Relaxed structures: I4/mcm TlInSe2(110) on Imma MgB7(001)

3 cells of TlInSe2(110) on 2 of MgB7(001), with [1-10] along [100]; the film is strained by +4.3% and +1.1% in the plane and −2.1% along its normal. The learned potential PET-MAD placed the film on the substrate, for up to three pairs of terminations. DFT then relaxed up to 6 Å on each side of the interface, with the rest of the substrate held and the rest of the film rigid, and the same atoms of each slab alone.

The interface (224 B, 24 In, 32 Mg, 48 Se and 24 Tl atoms), relaxed in r2SCAN+rVV10:
352
Lattice="-11.909 0 0 -5.9545 -10.416 0 0 0 51.84" pbc="T T F"
Mg -13.64 -7.812 6.779
Mg -7.685 -7.812 6.779
B -14.888 -9.621 7.383
B -8.933 -9.621 7.383
B -14.891 -6.004 7.38
B -8.936 -6.004 7.38
B -14.052 -4.56 7.548
B -9.781 -4.576 7.549
B -8.098 -4.56 7.548
B -3.826 -4.576 7.549
B -8.096 -0.651 7.548
B -2.141 -0.651 7.548
B -9.777 -0.634 7.547
B -3.823 -0.634 7.547
Mg -11.844 -2.628 7.639
Mg -5.889 -2.628 7.639
B -11.89 -8.644 8.011
B -5.936 -8.644 8.011
B -11.891 -6.979 8.011
B -5.936 -6.979 8.011
B -16.405 -9.562 8.293
B -13.357 -9.596 8.313
B -10.451 -9.562 8.293
B -7.403 -9.596 8.313
B -10.453 -6.063 8.296
B -4.499 -6.063 8.296
B -13.36 -6.029 8.316
B -7.406 -6.029 8.316
B -8.942 -3.456 8.621
B -2.988 -3.456 8.621
B -8.939 -1.752 8.621
B -2.985 -1.752 8.621
B -14.892 -8.667 8.907
B -8.937 -8.667 8.907
B -14.892 -6.959 8.907
B -8.937 -6.959 8.907
B -13.377 -4.391 9.133
B -10.446 -4.408 9.133
B -7.423 -4.391 9.133
B -4.492 -4.408 9.133
B -10.446 -0.803 9.129
B -7.423 -0.818 9.133
B -4.492 -0.803 9.129
B -1.469 -0.818 9.133
B -11.911 -3.687 9.704
B -5.957 -3.687 9.704
B -11.911 -1.525 9.699
B -5.957 -1.525 9.699
B -15.817 -9.736 10.036
B -13.959 -9.739 10.041
B -9.862 -9.736 10.036
B -8.004 -9.739 10.041
B -13.96 -5.886 10.042
B -9.86 -5.891 10.038
B -8.005 -5.886 10.042
B -3.905 -5.891 10.038
Mg -11.856 -7.814 10.156
Mg -5.902 -7.814 10.156
B -8.933 -4.376 10.182
B -2.979 -4.376 10.182
B -8.932 -0.834 10.182
B -2.978 -0.834 10.182
Mg -10.41 -2.603 10.785
Mg -7.452 -2.603 10.792
Mg -4.455 -2.603 10.785
Mg -1.498 -2.603 10.792
B -11.908 -4.344 11.374
B -5.954 -4.344 11.374
B -11.909 -0.865 11.371
B -5.955 -0.865 11.371
B -16.924 -9.755 11.473
B -12.85 -9.754 11.47
B -10.97 -9.755 11.473
B -6.895 -9.754 11.47
B -12.849 -5.871 11.47
B -10.969 -5.87 11.473
B -6.895 -5.871 11.47
B -5.015 -5.87 11.473
Mg -14.886 -7.812 11.697
Mg -8.932 -7.812 11.697
B -8.932 -3.732 11.86
B -2.977 -3.732 11.86
B -8.932 -1.476 11.86
B -2.977 -1.476 11.86
B -13.38 -4.394 12.432
B -10.438 -4.394 12.432
B -7.426 -4.394 12.432
B -4.483 -4.394 12.432
B -10.438 -0.815 12.432
B -7.426 -0.815 12.432
B -4.483 -0.815 12.432
B -1.471 -0.815 12.432
B -11.909 -8.683 12.596
B -5.955 -8.683 12.596
B -11.909 -6.941 12.596
B -5.955 -6.941 12.596
B -11.909 -3.475 12.992
B -5.955 -3.475 12.992
B -11.909 -1.733 12.992
B -5.954 -1.733 12.992
B -16.392 -9.601 13.156
B -13.38 -9.601 13.156
B -10.438 -9.601 13.156
B -7.426 -9.601 13.156
B -13.38 -6.022 13.156
B -10.438 -6.022 13.156
B -7.426 -6.022 13.156
B -4.483 -6.022 13.156
B -14.886 -8.94 13.728
B -8.932 -8.94 13.728
B -14.886 -6.684 13.728
B -8.932 -6.684 13.728
Mg -8.932 -2.604 13.891
Mg -2.977 -2.604 13.891
B -12.836 -4.542 14.116
B -10.982 -4.542 14.116
B -6.881 -4.542 14.116
B -5.027 -4.542 14.116
B -10.982 -0.666 14.116
B -6.881 -0.666 14.116
B -5.027 -0.666 14.116
B -0.927 -0.666 14.116
B -11.909 -9.555 14.221
B -5.955 -9.555 14.221
B -11.909 -6.069 14.221
B -5.954 -6.069 14.221
Mg -13.398 -7.812 14.817
Mg -10.42 -7.812 14.817
Mg -7.443 -7.812 14.817
Mg -4.466 -7.812 14.817
B -14.886 -9.555 15.413
B -8.932 -9.555 15.413
B -14.886 -6.069 15.413
B -8.932 -6.069 15.413
B -13.959 -4.542 15.518
B -9.859 -4.542 15.518
B -8.005 -4.542 15.518
B -3.904 -4.542 15.518
B -9.859 -0.666 15.518
B -8.005 -0.666 15.518
B -3.904 -0.666 15.518
B -2.05 -0.666 15.518
Mg -11.909 -2.604 15.744
Mg -5.954 -2.604 15.744
B -11.909 -8.94 15.907
B -5.955 -8.94 15.907
B -11.909 -6.684 15.907
B -5.955 -6.684 15.907
B -16.357 -9.601 16.479
B -13.415 -9.601 16.479
B -10.403 -9.601 16.479
B -7.461 -9.601 16.479
B -13.415 -6.022 16.479
B -10.403 -6.022 16.479
B -7.461 -6.022 16.479
B -4.448 -6.022 16.479
B -8.932 -3.475 16.642
B -2.977 -3.475 16.642
B -8.932 -1.733 16.642
B -2.977 -1.733 16.642
B -14.886 -8.683 17.038
B -8.932 -8.683 17.038
B -14.886 -6.941 17.038
B -8.932 -6.941 17.038
B -13.415 -4.394 17.202
B -10.403 -4.394 17.202
B -7.461 -4.394 17.202
B -4.448 -4.394 17.202
B -10.403 -0.815 17.202
B -7.461 -0.815 17.202
B -4.448 -0.815 17.202
B -1.506 -0.815 17.202
B -11.909 -3.732 17.774
B -5.955 -3.732 17.774
B -11.909 -1.476 17.774
B -5.955 -1.476 17.774
Mg -11.73 -7.839 17.948
Mg -5.807 -7.785 17.966
B -13.954 -9.762 18.125
B -9.853 -9.762 18.148
B -13.948 -5.854 18.141
B -15.823 -9.753 18.16
B -7.992 -9.759 18.163
B -9.866 -5.866 18.156
B -7.999 -5.872 18.165
B -3.907 -5.868 18.176
B -8.942 -4.351 18.269
B -2.975 -4.344 18.262
B -8.94 -0.863 18.257
B -2.97 -0.861 18.275
Mg -10.413 -2.601 18.865
Mg -7.427 -2.6 18.935
Mg -4.485 -2.588 18.922
Mg -1.484 -2.593 18.895
B -5.96 -4.363 19.45
B -5.962 -0.821 19.427
B -12.83 -9.729 19.489
B -10.96 -9.742 19.527
Mg -14.637 -7.835 19.452
Mg -8.778 -7.835 19.514
B -12.846 -5.876 19.54
B -11.912 -4.358 19.52
B -11.902 -0.838 19.499
B -16.938 -9.705 19.594
B -6.871 -9.726 19.614
B -10.969 -5.891 19.565
B -6.887 -5.885 19.633
B -5.019 -5.879 19.64
B -2.978 -3.769 19.938
B -8.941 -1.429 19.949
B -8.948 -3.781 19.961
B -2.976 -1.44 19.988
B -11.897 -8.664 20.539
B -11.923 -6.999 20.547
B -7.445 -4.415 20.506
B -4.488 -4.376 20.525
B -10.425 -0.752 20.531
B -4.5 -0.762 20.525
B -7.453 -0.732 20.47
B -13.406 -4.465 20.572
B -10.448 -4.497 20.58
B -1.462 -0.772 20.576
B -5.942 -8.623 20.749
B -5.96 -6.907 20.799
B -5.985 -3.426 20.994
B -6.014 -1.647 21.024
B -13.421 -9.468 21.145
B -10.394 -9.531 21.247
B -13.444 -6.155 21.194
B -11.928 -3.56 21.204
B -11.884 -1.722 21.153
B -16.359 -9.506 21.307
B -7.426 -9.52 21.34
B -10.428 -6.181 21.267
B -7.465 -6.036 21.372
B -4.465 -5.976 21.387
B -14.899 -6.949 21.536
B -8.909 -8.65 21.601
B -14.877 -8.612 21.554
B -8.932 -6.991 21.647
Mg -2.742 -2.755 21.918
Mg -9.555 -2.69 21.865
B -11.943 -9.402 22.142
B -6.86 -4.478 22.119
B -6.892 -0.455 22.088
B -11.983 -6.359 22.155
B -11.111 -4.857 22.237
B -5.08 -4.42 22.154
B -10.942 -0.572 22.213
B -0.818 -0.571 22.211
B -5.14 -0.548 22.158
B -5.916 -9.493 22.315
B -12.871 -4.83 22.268
B -5.972 -5.94 22.422
Mg -16.276 -7.652 23.146
Se -12.005 -7.913 23.536
Tl -8.775 -0.48 23.454
Se -7.884 -3.584 23.615
Tl -4.864 -2.36 23.711
Mg -9.586 -8.956 23.754
Se -1.859 -1.062 23.855
Tl -10.103 -5.17 24.365
In -13.934 -5.113 24.483
In -6.446 -9.081 24.74
In -6.229 -5.669 24.879
Se -15.757 -6.878 25.549
Se -8.363 -7.213 25.566
In -6.287 -1.782 25.953
Se -14.274 -10.357 26.148
Se -10.16 -2.967 26.067
Se -10.398 -10.037 26.188
In -12.466 -8.491 26.167
Se -2.827 -3.243 26.206
In -12.487 -2 26.157
Se -12.258 -6.017 26.635
Se -6.333 -10.04 27.21
Se -6.486 -4.077 27.197
Tl -15.412 -8.417 28.637
Tl -9.466 -8.417 28.649
Tl -9.457 -4.945 28.637
Tl -3.511 -4.945 28.649
Tl -9.466 -1.473 28.649
Tl -3.503 -1.473 28.637
Se -12.44 -10.151 29.477
Se -6.485 -6.679 29.477
Se -12.44 -3.207 29.477
Se -16.4 -10.169 31.437
Se -8.476 -10.136 31.437
In -12.45 -8.411 31.44
In -6.471 -8.422 31.437
Se -14.431 -6.664 31.437
Se -10.445 -6.697 31.437
In -12.426 -4.95 31.437
In -6.495 -4.939 31.44
Se -8.476 -3.193 31.437
Se -4.491 -3.225 31.437
In -12.45 -1.467 31.44
In -6.471 -1.478 31.437
Se -12.44 -10.153 33.4
Se -6.485 -6.681 33.4
Se -12.44 -3.209 33.4
Tl -15.42 -8.417 34.237
Tl -9.457 -8.417 34.224
Tl -9.466 -4.945 34.237
Tl -3.503 -4.945 34.224
Tl -9.457 -1.473 34.224
Tl -3.511 -1.473 34.237
Se -6.485 -10.151 35.065
Se -12.44 -6.679 35.065
Se -6.485 -3.207 35.065
Se -10.445 -10.169 37.024
Se -14.431 -10.136 37.025
In -12.426 -8.422 37.024
In -6.495 -8.411 37.028
Se -8.476 -6.664 37.025
Se -4.491 -6.697 37.024
In -12.45 -4.939 37.028
In -6.471 -4.95 37.024
Se -10.445 -3.225 37.024
Se -2.522 -3.193 37.025
In -12.426 -1.478 37.024
In -6.495 -1.467 37.028
Se -6.485 -10.153 38.988
Se -12.44 -6.681 38.988
Se -6.485 -3.209 38.988
Tl -15.412 -8.417 39.812
Tl -9.466 -8.417 39.825
Tl -9.457 -4.945 39.812
Tl -3.511 -4.945 39.825
Tl -9.466 -1.473 39.825
Tl -3.503 -1.473 39.812
Se -12.439 -10.151 40.668
Se -6.485 -6.679 40.668
Se -12.439 -3.207 40.668
Se -16.43 -10.228 42.62
Se -8.448 -10.078 42.62
In -6.394 -8.399 42.645
Se -10.476 -6.756 42.62
Se -14.402 -6.606 42.62
In -12.349 -4.927 42.645
Se -4.521 -3.284 42.62
Se -8.448 -3.134 42.62
In -6.394 -1.455 42.645
In -12.53 -8.436 42.651
In -6.576 -4.964 42.651
In -12.53 -1.492 42.651
Se -12.437 -10.156 44.605
Se -6.482 -6.684 44.605
Se -12.437 -3.212 44.605
Tl -9.458 -8.415 45.049
Tl -3.503 -4.943 45.049
Tl -9.458 -1.471 45.049

The strained slab of I4/mcm TlInSe2(110) alone (24 In, 48 Se and 24 Tl atoms), relaxed in r2SCAN+rVV10:
96
Lattice="-11.909 0 0 -5.9545 -10.416 0 0 0 35.84" pbc="T T F"
Tl -15.374 -8.543 7.1
Tl -9.421 -5.069 7.102
Tl -3.46 -1.587 7.105
Se -6.417 -10.165 7.558
Se -12.369 -6.692 7.557
Se -6.415 -3.22 7.556
Se -10.395 -10.247 9.518
In -6.489 -8.455 9.515
In -12.268 -8.416 9.504
Se -4.439 -6.778 9.516
In -12.443 -4.981 9.516
In -6.311 -4.945 9.503
Se -10.394 -3.304 9.516
In -12.267 -1.476 9.503
In -6.488 -1.51 9.515
Se -14.319 -10.099 9.555
Se -8.364 -6.626 9.554
Se -2.411 -3.156 9.553
Se -6.398 -10.179 11.487
Se -12.354 -6.704 11.489
Se -6.398 -3.232 11.487
Tl -15.333 -8.435 12.328
Tl -9.387 -8.436 12.341
Tl -9.378 -4.963 12.328
Tl -3.433 -4.964 12.341
Tl -9.387 -1.492 12.341
Tl -3.424 -1.491 12.328
Se -12.361 -10.17 13.169
Se -6.406 -6.698 13.169
Se -12.361 -3.226 13.169
Se -16.321 -10.188 15.128
Se -8.398 -10.155 15.129
In -12.371 -8.43 15.132
In -6.393 -8.44 15.128
Se -14.352 -6.683 15.129
Se -10.367 -6.716 15.128
In -12.347 -4.968 15.128
In -6.416 -4.958 15.132
Se -8.398 -3.211 15.129
Se -4.412 -3.244 15.128
In -12.371 -1.486 15.132
In -6.393 -1.496 15.128
Se -12.361 -10.172 17.091
Se -6.407 -6.7 17.091
Se -12.361 -3.228 17.091
Tl -15.342 -8.436 17.929
Tl -9.378 -8.435 17.916
Tl -9.387 -4.964 17.929
Tl -3.424 -4.963 17.916
Tl -9.378 -1.491 17.916
Tl -3.433 -1.492 17.929
Se -6.406 -10.17 18.756
Se -12.361 -6.698 18.756
Se -6.406 -3.226 18.756
Se -14.352 -10.155 20.717
Se -10.367 -10.188 20.716
In -12.347 -8.44 20.716
In -6.416 -8.43 20.72
Se -8.398 -6.683 20.717
Se -4.412 -6.716 20.716
In -12.371 -4.958 20.72
In -6.393 -4.968 20.716
Se -10.367 -3.244 20.716
Se -2.443 -3.211 20.717
In -12.347 -1.496 20.716
In -6.416 -1.486 20.72
Se -6.407 -10.172 22.679
Se -12.361 -6.7 22.679
Se -6.407 -3.228 22.679
Tl -15.333 -8.435 23.503
Tl -9.387 -8.436 23.516
Tl -9.378 -4.963 23.503
Tl -3.433 -4.964 23.516
Tl -9.387 -1.492 23.516
Tl -3.424 -1.491 23.503
Se -12.361 -10.169 24.359
Se -6.406 -6.697 24.359
Se -12.361 -3.225 24.359
Se -16.352 -10.247 26.311
Se -8.369 -10.096 26.311
In -12.452 -8.455 26.343
In -6.316 -8.417 26.337
Se -10.397 -6.775 26.311
Se -14.323 -6.624 26.311
In -6.497 -4.983 26.343
In -12.27 -4.945 26.337
Se -4.443 -3.303 26.311
Se -8.369 -3.152 26.311
In -12.452 -1.511 26.343
In -6.316 -1.473 26.337
Se -12.358 -10.174 28.296
Se -6.404 -6.702 28.296
Se -12.358 -3.23 28.296
Tl -9.379 -8.434 28.74
Tl -3.424 -4.962 28.74
Tl -9.379 -1.49 28.74
